Relaxed crystal structures

LiTl2RhCl6 (P-3m1), relaxed in r2SCAN+rVV10:
{"group": "P-3m1", "cell": {"a": 6.808, "c": 5.9}, "sites": [["Li", "1a", 0, 0, 0], ["Tl", "2d", "1/3", "2/3", 0.2853], ["Rh", "1b", 0, 0, 0.5], ["Cl", "6i", 0.1624, 0.8376, 0.7303]]}

Cs2LiInCl6 (P-3m1), relaxed in r2SCAN+rVV10:
{"group": "P-3m1", "cell": {"a": 7.22, "c": 6.152}, "sites": [["Li", "1a", 0, 0, 0], ["Cs", "2d", "1/3", "2/3", 0.2482], ["In", "1b", 0, 0, 0.5], ["Cl", "6i", 0.1616, 0.8384, 0.7449]]}

Cs2LiAuCl6 (I4/mmm), relaxed in r2SCAN+rVV10:
{"group": "I4/mmm", "cell": {"a": 7.168, "c": 10.836}, "sites": [["Au", "2a", 0, 0, 0], ["Li", "2b", 0, 0, 0.5], ["Cs", "4d", 0, 0.5, 0.25], ["Cl", "8h", 0.2277, 0.2277, 0], ["Cl", "4e", 0, 0, 0.2924]]}

Cs2LiAgCl6 (I4/mmm), relaxed in r2SCAN+rVV10:
{"group": "I4/mmm", "cell": {"a": 7.168, "c": 10.547}, "sites": [["Ag", "2a", 0, 0, 0], ["Li", "2b", 0, 0, 0.5], ["Cs", "4d", 0, 0.5, 0.25], ["Cl", "8h", 0.2308, 0.2308, 0], ["Cl", "4e", 0, 0, 0.2845]]}

Rb2LiAgCl6 (I4/mmm), relaxed in r2SCAN+rVV10:
{"group": "I4/mmm", "cell": {"a": 7.012, "c": 10.38}, "sites": [["Ag", "2a", 0, 0, 0], ["Li", "2b", 0, 0, 0.5], ["Rb", "4d", 0, 0.5, 0.25], ["Cl", "8h", 0.2356, 0.2356, 0], ["Cl", "4e", 0, 0, 0.2794]]}

LiCu2RhCl6 (C2), relaxed in r2SCAN+rVV10:
{"group": "C2", "cell": {"a": 6.259, "b": 10.807, "c": 6.086, "beta": 111.23}, "sites": [["Rh", "2a", 0, 0.3333, 0], ["Li", "2a", 0, 0.6685, 0], ["Cu", "4c", 0.0848, 0.0001, 0.2398], ["Cl", "4c", 0.7722, 0.3265, 0.2351], ["Cl", "4c", 0.2467, 0.1828, 0.2431], ["Cl", "4c", 0.2297, 0.4909, 0.2473]]}

LiCuPd2Cl6 (P-1), relaxed in r2SCAN+rVV10:
{"group": "P-1", "cell": {"a": 3.656, "b": 6.148, "c": 9.473, "alpha": 76.26, "beta": 89.82, "gamma": 87.69}, "sites": [["Li", "1a", 0, 0, 0], ["Cu", "1e", 0.5, 0.5, 0], ["Pd", "2i", 0.3931, 0.0185, 0.3246], ["Cl", "2i", 0.0913, 0.2928, 0.1435], ["Cl", "2i", 0.3214, 0.2461, 0.4881], ["Cl", "2i", 0.4962, 0.7908, 0.1625]]}

Cs2LiAuCl6 (C2/m), relaxed in r2SCAN+rVV10:
{"group": "C2/m", "cell": {"a": 12.766, "b": 6.902, "c": 6.3, "beta": 86.85}, "sites": [["Li", "2a", 0, 0, 0], ["Au", "2c", 0, 0, 0.5], ["Cs", "4i", 0.3195, 0, 0.2715], ["Cl", "4i", 0.1793, 0, 0.8039], ["Cl", "8j", 0.9291, 0.239, 0.7232]]}

LiAg2AuCl6 (P-1), relaxed in r2SCAN+rVV10:
{"group": "P-1", "cell": {"a": 3.726, "b": 6.666, "c": 9.482, "alpha": 78.1, "beta": 96.37, "gamma": 76.23}, "sites": [["Au", "1a", 0, 0, 0], ["Li", "1b", 0, 0, 0.5], ["Ag", "2i", 0.2465, 0.4294, 0.683], ["Cl", "2i", -0.1826, 0.3605, 0.8916], ["Cl", "2i", -0.2622, 0.0684, 0.2008], ["Cl", "2i", 0.3691, 0.2679, 0.4619]]}
